Relaxed structures from a DFT study of these cases:
- an O vacancy with added N near the interface of amorphous Al2O3 on amorphous InGa3Zn2O8
- an O vacancy near the interface of amorphous Al2O3 on amorphous InGa3Zn2O8

They can include metastable forms and reference structures, such as a clean host or a free molecule. Learned potentials proposed many of the starting structures, and made any amorphous part.

A periodic cell (Al52Ga30In10NO157Zn20, charge +2, net moment 1 μB), relaxed in HSE06:
270
Lattice="11 0 0 0 11 0 0 0 25.3497" pbc="T T T"
Ga 8.304 3.948 0.222
O 7.833 9.369 0.189
O 0.262 9.916 0.265
In 2.501 3.911 0.403
Zn 7.461 0.297 0.623
O 5.543 7.191 0.56
Zn 3.556 0.693 0.694
Ga 5.513 5.256 0.927
Ga 3.459 7.36 0.945
Ga 9.563 9.11 0.891
O 8.944 5.514 1.036
O 3.662 5.481 1.091
O 1.526 7.739 1.14
O 5.795 3.215 1.169
In 10.983 6.219 1.206
O 8.974 2.872 1.559
O 0.335 1.015 1.737
O 2.963 2.321 1.673
Zn 10.92 2.896 1.652
O 3.283 10.096 1.718
Zn 1.432 9.697 1.878
O 8.979 10.552 2.107
O 6.278 0.375 2.18
O 0.736 4.503 2.299
O 9.873 7.818 2.279
Ga 6.039 2.12 2.586
O 5.994 5.559 2.742
Zn 8.288 6.435 2.659
O 3.965 7.81 2.736
O 7.244 8.017 3.02
Ga 10.28 0.387 3.125
Zn 8.698 3.672 3.243
Ga 5.631 7.317 3.382
Ga 3.872 9.874 3.426
In 7.306 10.018 3.425
Ga 2.831 2.035 3.458
O 0.391 9.87 3.592
O 4.656 2.587 3.829
O 0.933 6.764 3.835
O 7.273 2.481 3.916
Zn 4.772 4.626 3.87
Ga 10.7 8.114 3.917
Ga 1.24 4.856 4.032
O 2.913 0.363 4.115
O 8.732 5.281 4.19
Zn 2.786 7.146 4.236
O 10.004 1.873 4.252
O 5.448 9.694 4.348
O 1.734 2.967 4.561
O 3.083 5.23 4.582
O 8.65 10.7 4.902
O 2.988 8.903 4.99
Zn 1.651 10.348 5.12
Ga 8.319 1.542 5.165
O 5.224 7.176 5.211
Ga 5.523 2.503 5.508
O 5.944 4.313 5.572
O 10.043 8.079 5.595
Zn 10.751 2.934 5.823
O 0.503 4.756 5.771
Ga 4.632 8.82 5.936
O 6.668 1.182 6.075
In 7.865 5.031 6.065
O 8.75 2.934 6.433
In 2.446 3.914 6.443
Zn 4.857 5.81 6.508
Zn 10.801 6.43 6.552
O 4.092 2.503 6.689
In 9.166 9.621 6.672
O 0.756 10.361 6.771
O 4.569 10.429 6.938
O 7.164 9.225 7.254
Ga 6.324 10.846 7.333
O 9.171 5.84 7.361
O 1.024 2.559 7.457
O 1.308 7.169 7.54
O 3.496 5.156 7.673
O 6.374 5.877 7.763
O 4.279 8.042 7.771
Zn 1.565 0.7 7.861
Ga 0.958 8.872 7.904
O 9.009 0.371 7.989
Ga 4.499 1.997 8.387
In 8.117 2.275 8.374
O 10.174 8.969 8.459
O 6.189 1.236 8.638
Ga 3.928 9.799 8.62
Zn 2.89 6.729 8.657
In 6.215 7.839 8.748
O 3.263 0.771 8.877
Zn 8.848 5.288 9.133
O 2.159 9.534 9.118
Ga 0.453 2.824 9.22
Ga 5.702 4.838 9.183
O 9.745 3.369 9.383
O 7.32 3.959 9.471
O 4.555 3.379 9.601
O 5.528 9.734 9.591
Ga 9.722 0.051 9.696
O 0.391 0.976 9.742
O 7.846 7.34 9.899
Ga 9.527 8.041 9.89
O 1.598 4.046 10.017
O 5.008 6.326 10.034
O 10.111 6.354 10.343
O 8.293 1.126 10.448
Zn 2.324 0.144 10.541
Zn 6.319 0.304 10.511
O 2.258 6.998 10.634
Ga 3.193 3.453 10.835
O 9.729 9.608 10.907
In 0.809 5.619 11.138
In 8.796 2.938 11.322
O 2.531 1.888 11.488
Zn 7.955 6.556 11.74
O 3.132 9.88 11.711
Ga 4.557 6.408 11.817
Ga 2.306 8.309 11.974
O 5.464 0.848 12.139
O 10.687 3.129 12.13
O 3.749 4.689 12.072
O 8.245 4.684 12.213
Ga 0.936 1.76 12.383
O 6.184 6.974 12.48
Ga 10.067 9.36 12.763
N 0.461 10.938 12.795
O 8.571 8.093 12.949
O 0.624 8.152 12.879
O 3.585 7.433 13.016
Zn 4.423 10.281 13.075
O 0.548 5.452 13.182
Ga 6.344 1.713 13.451
O 8.216 1.773 13.516
O 6.173 3.546 13.671
Ga 6.839 8.234 13.665
O 1.359 10.745 13.73
Zn 4.305 4.126 13.79
Al 7.819 4.251 13.848
Al 0.024 3.903 13.856
O 1.214 2.587 13.967
O 6.261 9.982 13.951
Al 0.654 6.909 14.163
O 9.602 10.09 14.471
O 9.415 3.966 14.642
O 7.464 5.679 14.841
O 3.417 9.374 14.758
Ga 9.2 0.88 14.86
Al 3.739 7.579 14.912
O 4.215 5.718 15.047
O 5.476 1.364 15.145
O 2.056 6.757 15.168
O 10.29 7.19 15.222
O 5.814 7.625 15.199
O 3.293 3.405 15.412
Al 2.063 10.31 15.38
Al 6.238 10.807 15.521
Al 1.456 2.462 15.724
O 0.797 4.232 15.702
Al 5.85 5.825 15.712
Al 2.511 5.086 15.757
Al 8.774 6.447 15.8
Al 9.951 8.916 15.776
O 10.434 1.858 15.914
O 2.282 0.943 15.982
O 7.869 0.283 16.066
O 0.605 9.52 16.111
Al 4.75 2.687 16.184
O 8.324 8.184 16.155
Al 9.738 3.496 16.416
O 5.802 4.116 16.491
O 5.636 9.71 16.709
Al 6.657 8.204 16.8
O 8.066 2.804 17.018
O 8.973 5.122 16.969
O 3.919 7.629 17.005
O 6.704 6.353 17.25
Al 7.303 4.364 17.413
O 2.783 10.131 17.407
O 2.546 5.209 17.517
Al 7.924 1.162 17.616
Al 4.218 9.238 17.616
O 4.319 1.91 17.668
O 1.556 2.546 17.699
Al 1.047 9.542 17.847
Al 2.667 0.998 17.854
Al 2.79 6.841 18.112
O 10.366 3.451 18.186
Al 1.21 4.284 18.343
O 1.427 7.902 18.321
O 10.261 9.076 18.323
O 6.518 0.538 18.433
O 9.408 0.805 18.492
Al 10.965 1.776 18.504
O 6.893 8.481 18.547
O 0.94 0.199 18.554
O 0.166 5.706 18.599
Al 9.517 5.019 18.97
Al 7.291 6.767 18.996
Al 10.763 7.406 19.041
O 7.54 4.702 19.127
O 9.026 6.796 19.12
Al 5.126 1.473 19.24
O 4.61 9.284 19.387
Al 9.527 10.277 19.413
O 3.371 0.83 19.608
Al 6.426 9.94 19.585
O 3.527 6.704 19.704
O 1.944 4.22 20.044
O 6.003 6.358 20.133
O 0.539 1.906 20.208
O 6.013 2.768 20.184
O 8.043 10.224 20.282
Al 1.058 0.168 20.468
Al 6.18 4.583 20.544
Al 4.91 7.731 20.543
O 5.582 0.317 20.639
O 2.114 9.716 20.56
O 9.861 4.671 20.686
Al 3.805 10.415 20.713
Al 3.005 5.446 20.809
O 0.182 7.448 20.756
O 10.513 10.365 20.817
Al 1.376 3.008 21.229
O 6.278 8.77 21.204
O 4.419 4.524 21.355
Al 1.734 8.155 21.526
Al 6.633 1.634 21.555
Al 0.122 5.775 21.582
O 3.672 8.281 21.772
O 8.307 2.339 21.938
O 1.9 6.266 21.902
Al 7.646 9.626 21.907
O 7.233 4.843 22.023
Al 8.892 4.179 22.088
O 2.748 2.43 22.231
O 1.062 0.445 22.263
O 0.536 4.001 22.384
O 3.902 10.905 22.516
Al 4.194 3.343 22.65
Al 10.672 10.229 22.61
O 9.13 9.07 22.717
O 7.035 0.117 22.75
O 9.844 5.946 22.836
O 5.659 2.392 22.853
O 0.868 8.864 23.024
Al 2.515 0.838 23.06
O 5.066 6.449 23.189
Al 6.607 5.784 23.39
Al 4.25 7.939 23.402
Al 9.317 7.465 23.523
Al 5.392 10.843 23.506
Al 8.734 1.733 23.558
O 10.032 0.553 23.899
O 9.313 3.581 23.887
O 7.614 7.146 23.931
Al 0.082 3.994 24.049
O 5.486 9.137 23.984
O 4.084 3.48 24.404
O 2.951 8.046 24.575
O 2.129 0.572 24.711
Al 5.726 2.575 24.757
O 6.672 4.635 24.789
Al 1.119 8.423 24.762
O 5.158 0.84 24.936
O 7.543 1.944 24.853
O 0.952 5.182 24.978
O 10.328 7.73 24.954
Al 6.632 8.213 24.988
O 0.567 2.629 25.061
Al 0.433 0.776 25.243

A periodic cell (Al52Ga30In10NO157Zn20, charge +1), relaxed in HSE06:
270
Lattice="11 0 0 0 11 0 0 0 25.3497" pbc="T T T"
Ga 8.298 3.944 0.213
O 7.828 9.35 0.192
O 0.267 9.902 0.262
In 2.495 3.898 0.396
Zn 7.474 0.282 0.625
O 5.529 7.181 0.556
Zn 3.559 0.675 0.707
Ga 5.506 5.248 0.928
Ga 9.563 9.097 0.893
O 8.933 5.511 1.032
Ga 3.456 7.351 0.959
O 3.655 5.469 1.09
O 1.522 7.724 1.149
O 5.781 3.205 1.163
In 10.978 6.204 1.219
O 8.985 2.871 1.538
O 0.34 0.992 1.737
O 2.964 2.312 1.669
Zn 10.927 2.872 1.663
O 3.302 10.072 1.724
Zn 1.446 9.697 1.874
O 8.985 10.543 2.093
O 6.276 0.354 2.173
O 0.729 4.488 2.304
O 9.877 7.81 2.288
Ga 6.052 2.105 2.574
O 5.997 5.556 2.738
Zn 8.283 6.443 2.653
O 3.966 7.796 2.754
O 7.234 8.016 3.009
Ga 10.288 0.357 3.133
Zn 8.709 3.698 3.213
Ga 5.632 7.307 3.407
Ga 3.885 9.84 3.441
In 7.305 10.013 3.43
Ga 2.85 2.012 3.453
O 0.418 9.858 3.591
O 4.674 2.557 3.825
O 0.952 6.752 3.841
O 7.32 2.473 3.853
Zn 4.792 4.597 3.864
Ga 10.726 8.107 3.914
Ga 1.262 4.839 4.028
O 2.934 0.341 4.107
O 10.044 1.861 4.236
O 8.738 5.294 4.177
Zn 2.803 7.129 4.284
O 5.46 9.669 4.372
O 1.755 2.942 4.553
O 3.099 5.206 4.551
O 8.699 10.688 4.86
O 3.008 8.891 5.02
Ga 8.343 1.537 5.11
Zn 1.677 10.352 5.14
O 5.229 7.162 5.232
Ga 5.518 2.467 5.516
O 5.974 4.267 5.538
O 10.072 8.083 5.589
Zn 10.804 2.893 5.819
O 0.528 4.734 5.761
O 6.68 1.124 5.968
Ga 4.641 8.808 5.992
In 7.892 5.031 6.062
O 8.768 2.935 6.371
In 2.47 3.876 6.436
Zn 4.928 5.757 6.505
Zn 10.864 6.43 6.53
O 4.111 2.462 6.708
In 9.201 9.615 6.659
O 0.804 10.394 6.788
O 4.591 10.425 6.99
O 9.225 5.86 7.316
O 7.201 9.207 7.251
Ga 6.362 10.836 7.281
O 1.079 2.541 7.453
O 1.372 7.217 7.464
O 3.527 5.139 7.612
O 6.456 5.791 7.735
O 4.36 8.058 7.82
O 9.019 0.366 7.916
Ga 1.005 8.897 7.908
Zn 1.653 0.678 7.955
In 8.203 2.289 8.298
Ga 4.523 1.975 8.422
O 6.261 1.272 8.54
O 10.22 9.034 8.488
Zn 2.955 6.723 8.564
Ga 3.986 9.834 8.733
In 6.291 7.796 8.786
O 3.337 0.747 9
Zn 9.016 5.37 9.119
O 2.181 9.561 9.139
Ga 0.504 2.843 9.225
Ga 5.793 4.795 9.217
O 9.804 3.431 9.268
O 7.407 3.917 9.509
Ga 9.78 0.025 9.612
O 4.593 3.376 9.611
O 5.644 9.748 9.641
O 0.405 0.976 9.661
O 7.988 7.213 9.871
Ga 9.624 8.034 9.925
O 1.626 4.037 10.046
O 5.279 6.306 10.054
O 10.415 6.422 10.217
Zn 6.559 0.358 10.354
O 8.397 1.167 10.364
O 2.717 6.897 10.498
Zn 2.101 10.955 10.744
Ga 3.207 3.411 10.856
O 9.646 9.629 10.889
In 8.722 3.076 11.146
In 1.134 5.829 11.111
O 2.551 1.864 11.559
Ga 4.265 6.614 11.636
O 3.374 9.793 11.696
Zn 7.74 6.598 11.772
O 5.73 1.075 11.953
O 10.592 2.982 12.027
O 3.652 4.75 12.03
O 8.265 4.738 12.248
O 5.969 7.212 12.368
Ga 0.948 1.727 12.457
Zn 4.873 10.453 12.507
N 0.625 10.877 12.491
Ga 10.158 9.478 12.697
O 8.499 8.122 12.96
O 0.617 8.19 13
Ga 2.424 8.927 12.995
O 0.521 5.449 13.083
O 3.404 7.338 13.164
Ga 6.297 1.871 13.463
Al 10.84 3.905 13.535
Ga 6.759 8.271 13.642
O 1.55 10.579 13.601
O 8.15 2.051 13.677
O 6.088 3.675 13.661
Zn 4.224 4.282 13.751
Al 7.836 4.177 13.867
O 6.204 10.054 13.897
O 1.067 2.723 14.002
Al 0.615 6.84 14.161
O 9.584 10.205 14.363
O 9.492 4.084 14.647
O 7.445 5.638 14.842
O 3.107 9.166 14.842
Ga 9.152 0.966 14.876
Al 3.653 7.449 15.022
O 5.424 1.414 15.102
O 4.19 5.686 15.167
O 10.235 7.183 15.183
O 5.788 7.618 15.193
O 1.95 6.607 15.252
O 3.221 3.402 15.409
Al 1.92 10.34 15.414
Al 6.172 10.852 15.484
Al 9.867 8.931 15.598
Al 5.856 5.801 15.719
Al 1.323 2.458 15.76
Al 8.737 6.446 15.788
O 10.419 1.873 15.924
Al 2.47 5.013 15.875
O 7.82 0.287 16.036
O 2.193 0.962 15.97
O 0.76 4.184 16.13
O 8.286 8.217 16.11
O 0.445 9.58 16.137
Al 4.689 2.712 16.175
Al 9.844 3.575 16.425
O 5.793 4.095 16.519
O 5.556 9.729 16.653
Al 6.618 8.225 16.767
O 8.092 2.795 16.975
O 8.964 5.136 16.981
O 3.885 7.625 17.03
O 6.706 6.37 17.236
Al 7.318 4.324 17.403
O 2.705 10.135 17.389
Al 7.912 1.164 17.599
O 4.282 1.883 17.643
O 2.609 5.186 17.618
Al 4.157 9.252 17.607
O 1.516 2.473 17.8
Al 2.616 0.987 17.872
Al 0.947 9.529 17.867
Al 2.761 6.84 18.148
O 10.31 3.431 18.257
Al 1.149 4.274 18.25
O 1.393 7.897 18.313
O 6.498 0.536 18.416
O 10.235 9.055 18.44
O 9.373 0.794 18.508
O 6.862 8.501 18.515
O 0.884 0.165 18.618
Al 10.93 1.77 18.579
O 0.128 5.706 18.598
Al 9.491 5.008 18.996
Al 7.263 6.781 18.972
O 7.516 4.675 19.119
Al 10.729 7.392 19.068
Al 5.099 1.461 19.221
O 8.987 6.782 19.163
O 4.579 9.283 19.375
Al 9.501 10.282 19.454
O 3.357 0.81 19.605
Al 6.4 9.94 19.575
O 3.488 6.728 19.744
O 1.885 4.226 20.04
O 5.975 6.353 20.106
O 5.986 2.754 20.176
O 0.49 1.873 20.283
O 8.004 10.226 20.294
Al 1.014 0.139 20.515
Al 6.162 4.575 20.519
Al 4.883 7.722 20.547
O 5.563 0.307 20.631
O 2.087 9.701 20.587
O 9.841 4.663 20.712
Al 3.78 10.402 20.717
Al 2.969 5.426 20.8
O 0.177 7.417 20.777
O 10.459 10.37 20.878
Al 1.359 3.014 21.224
O 6.257 8.752 21.195
O 4.396 4.512 21.339
Al 6.609 1.619 21.544
Al 1.723 8.131 21.542
Al 0.119 5.751 21.601
O 3.663 8.291 21.788
O 8.283 2.324 21.939
O 1.9 6.251 21.931
Al 7.622 9.608 21.91
O 7.209 4.833 22.013
Al 8.863 4.159 22.091
O 2.73 2.414 22.224
O 1.051 0.397 22.313
O 0.536 3.996 22.4
O 3.894 10.903 22.52
Al 4.177 3.332 22.635
O 9.099 9.05 22.737
Al 10.649 10.204 22.651
O 7.017 0.104 22.751
O 5.644 2.382 22.847
O 9.842 5.927 22.866
O 0.843 8.826 23.04
Al 2.507 0.831 23.072
O 5.051 6.439 23.183
Al 6.59 5.771 23.384
Al 4.24 7.929 23.409
Al 9.305 7.446 23.536
Al 5.379 10.833 23.51
Al 8.713 1.714 23.557
O 10.006 0.537 23.923
O 9.297 3.563 23.883
O 7.6 7.125 23.936
O 5.481 9.126 23.986
Al 0.064 3.99 24.055
O 4.071 3.473 24.393
O 2.947 8.037 24.587
O 2.132 0.573 24.728
Al 5.712 2.565 24.75
O 6.662 4.623 24.784
Al 1.113 8.4 24.772
O 5.145 0.833 24.934
O 7.525 1.929 24.853
O 0.941 5.173 24.989
O 10.315 7.717 24.97
Al 6.625 8.201 24.99
O 0.558 2.62 25.061
Al 0.43 0.767 25.246

A periodic cell (Al52Ga30In10NO157Zn20, net moment 1 μB), relaxed in HSE06:
270
Lattice="11 0 0 0 11 0 0 0 25.3497" pbc="T T T"
Ga 8.367 3.885 0.177
O 7.853 9.35 0.205
O 0.292 9.88 0.257
In 2.547 3.882 0.377
O 5.593 7.172 0.644
Zn 7.523 0.309 0.663
Zn 3.602 0.647 0.685
Ga 9.587 9.076 0.88
Ga 5.548 5.232 0.955
Ga 3.456 7.318 1.005
O 3.688 5.443 1.113
O 8.937 5.461 1.052
O 5.78 3.186 1.181
In 10.959 6.176 1.181
O 1.517 7.691 1.168
O 9.039 2.806 1.517
Zn 10.983 2.859 1.616
O 0.362 0.969 1.733
O 2.948 2.284 1.655
O 3.306 10.075 1.754
Zn 1.454 9.675 1.871
O 8.997 10.535 2.077
O 6.278 0.366 2.169
O 0.699 4.495 2.32
O 9.867 7.779 2.268
Ga 6.034 2.111 2.611
Zn 8.269 6.352 2.669
O 5.984 5.522 2.791
O 3.941 7.762 2.789
Ga 10.277 0.367 3.119
O 7.263 7.945 3.076
Zn 8.785 3.556 3.225
Ga 2.796 2.009 3.442
Ga 5.622 7.291 3.426
In 7.302 9.968 3.364
Ga 3.871 9.828 3.475
O 0.385 9.832 3.566
O 4.614 2.584 3.822
O 7.296 2.473 3.889
Zn 4.731 4.621 3.902
O 0.941 6.767 3.937
Ga 10.679 8.089 3.9
Ga 1.203 4.848 4.043
O 2.924 0.35 4.133
O 8.755 5.18 4.172
O 9.947 1.817 4.26
O 5.478 9.617 4.321
Zn 2.806 7.139 4.391
O 1.689 2.933 4.549
O 3.034 5.192 4.618
O 8.594 10.632 4.855
O 3.066 8.909 5.068
Zn 1.652 10.267 5.072
Ga 8.205 1.448 5.192
O 5.175 7.108 5.249
Ga 5.367 2.459 5.54
O 5.869 4.256 5.628
O 9.958 8.047 5.552
Zn 10.712 2.847 5.8
O 0.423 4.697 5.77
O 6.486 1.121 5.955
In 7.832 4.876 6.001
Ga 4.83 8.831 6.011
O 8.697 2.838 6.449
In 2.353 3.932 6.465
Zn 10.72 6.403 6.491
Zn 4.833 5.777 6.605
In 8.881 9.438 6.632
O 3.95 2.489 6.729
O 0.681 10.434 6.667
O 6.808 8.988 7.019
O 4.569 10.46 6.993
O 9.062 5.829 7.275
O 1.205 7.211 7.44
Ga 6.392 10.86 7.392
Zn 1.772 0.705 7.548
O 0.971 2.483 7.452
O 8.277 0.166 7.692
O 3.374 5.187 7.683
Ga 0.786 8.92 7.77
O 6.328 5.795 7.876
O 4.228 8.016 7.856
Ga 4.445 2.038 8.43
In 8.163 2.115 8.409
O 10.026 8.902 8.378
Zn 2.732 6.778 8.612
Ga 3.896 9.786 8.618
O 6.127 1.343 8.674
In 6.142 7.794 8.8
O 3.176 0.833 8.893
O 2.07 9.565 8.899
Zn 8.894 5.251 9.039
Ga 0.446 2.707 9.246
O 9.739 3.304 9.258
Ga 5.724 4.804 9.328
O 7.373 3.951 9.59
O 5.536 9.789 9.559
O 4.525 3.392 9.678
O 0.271 0.951 9.916
Ga 9.498 8.096 9.907
O 1.611 3.952 9.963
O 7.776 7.524 10.019
O 5.005 6.297 10.129
O 10.07 6.353 10.249
Zn 1.978 0.068 10.305
Zn 6.287 0.339 10.483
O 8.277 1.186 10.558
O 2.124 6.948 10.645
Ga 3.132 3.404 10.894
Ga 9.876 0.335 11.002
In 0.692 5.473 11.126
In 8.704 3.179 11.235
O 9.849 9.483 11.2
O 2.983 9.82 11.354
O 2.575 1.793 11.606
Zn 7.728 6.543 11.742
O 10.652 3.524 11.913
Ga 4.415 6.429 11.862
Ga 2.197 8.308 11.933
O 5.421 1.02 12.075
O 3.603 4.707 12.106
O 8.095 4.762 12.313
Zn 3.791 0.121 12.529
O 6.011 7.077 12.505
N 10.412 0.901 12.782
Ga 1.239 1.479 12.878
O 0.649 8.261 13.05
Ga 9.877 8.965 13.023
O 3.435 7.484 13.062
O 8.457 7.833 13.119
O 0.586 5.576 13.233
Ga 6.267 1.815 13.469
O 2.123 0.036 13.59
O 8.101 2.163 13.599
Al 10.923 3.998 13.597
O 6.02 3.626 13.722
Ga 6.714 8.306 13.685
Zn 4.179 4.153 13.821
Al 7.803 4.121 13.929
O 6.561 10.099 13.881
O 1.212 2.875 14.032
Al 0.72 6.958 14.283
O 9.739 10.022 14.519
Ga 9.413 0.96 14.608
O 9.528 4.106 14.653
O 7.466 5.596 14.921
Al 3.732 7.495 14.916
O 4.234 5.714 15.069
O 5.527 1.374 15.166
O 5.801 7.634 15.212
O 3.448 9.286 15.174
Al 2.103 10.459 15.24
O 2.088 6.731 15.294
O 10.357 7.269 15.323
Al 6.469 10.867 15.432
O 3.302 3.423 15.493
Al 5.869 5.825 15.749
Al 1.423 2.524 15.837
Al 8.804 6.481 15.758
O 8.074 0.414 15.945
O 10.537 1.935 15.865
Al 2.571 5.094 15.916
Al 10.023 8.978 16.028
O 2.29 0.996 16.057
O 0.747 9.631 16.07
Al 4.807 2.713 16.201
O 0.877 4.27 16.16
O 8.335 8.201 16.159
Al 9.876 3.596 16.427
O 5.826 4.139 16.559
O 5.796 9.791 16.619
Al 6.685 8.221 16.83
Al 4.138 9.329 16.84
O 8.154 2.897 16.972
O 9.051 5.203 16.99
O 4.061 7.612 17.039
O 6.73 6.383 17.277
Al 7.376 4.438 17.403
Al 8.044 1.241 17.522
O 2.934 10.226 17.618
O 4.377 1.94 17.68
O 2.712 5.284 17.652
O 1.611 2.527 17.832
Al 1.212 9.62 17.806
Al 2.751 1.045 17.935
O 10.271 9.112 18.099
O 10.386 3.464 18.242
Al 1.248 4.337 18.248
Al 2.919 6.951 18.189
O 1.482 7.96 18.276
O 6.629 0.62 18.368
O 9.469 0.835 18.479
O 0.966 0.195 18.616
Al 0.019 1.814 18.588
O 0.209 5.742 18.582
O 6.969 8.529 18.552
Al 9.566 5.061 18.98
Al 7.351 6.822 19.013
Al 10.841 7.427 18.994
O 7.601 4.777 19.129
Al 5.223 1.529 19.218
O 9.094 6.863 19.15
Al 9.578 10.275 19.341
Al 6.467 10.017 19.505
O 4.758 9.347 19.574
O 3.474 0.924 19.677
O 3.553 6.795 19.801
O 1.954 4.257 20.046
O 6.056 2.879 20.139
O 6.047 6.428 20.148
O 8.099 10.179 20.239
O 0.556 1.879 20.293
Al 1.088 0.138 20.496
Al 6.225 4.671 20.539
O 5.773 0.432 20.639
Al 4.978 7.836 20.604
O 2.191 9.726 20.59
O 9.895 4.686 20.692
O 0.29 7.467 20.704
Al 3.865 10.452 20.673
Al 3.03 5.471 20.816
O 10.553 10.292 20.776
Al 1.417 3.039 21.222
O 4.451 4.559 21.371
O 6.361 8.723 21.419
Al 6.671 1.778 21.48
Al 1.831 8.136 21.536
Al 0.166 5.793 21.559
O 8.344 2.336 21.937
O 1.925 6.249 21.942
O 3.702 8.236 21.874
Al 7.739 9.619 21.88
O 7.274 4.852 22.034
Al 8.951 4.187 22.122
O 2.772 2.421 22.239
O 1.101 0.373 22.291
O 0.558 3.997 22.387
O 3.999 10.926 22.48
Al 4.222 3.348 22.635
Al 10.728 10.158 22.594
O 9.195 9.045 22.711
O 7.209 0.124 22.835
O 5.709 2.418 22.835
O 9.886 5.994 22.789
Al 2.571 0.806 23.045
O 0.918 8.809 23.035
O 5.098 6.41 23.339
Al 6.651 5.755 23.428
Al 8.565 1.412 23.456
Al 9.337 7.453 23.524
Al 4.29 7.911 23.474
Al 5.471 10.821 23.495
O 10.031 0.47 23.871
O 9.341 3.679 23.894
Al 0.102 3.942 24.044
O 7.656 7.112 23.986
O 5.495 9.141 24.068
O 4.112 3.466 24.39
O 2.982 8.019 24.643
O 2.172 0.525 24.7
O 7.575 1.923 24.845
Al 5.759 2.584 24.755
O 6.691 4.578 24.808
Al 1.15 8.379 24.772
O 5.183 0.846 24.901
O 0.597 2.57 25.036
O 0.974 5.125 24.993
O 10.35 7.7 24.959
Al 6.653 8.183 25.02
Al 0.459 0.731 25.212
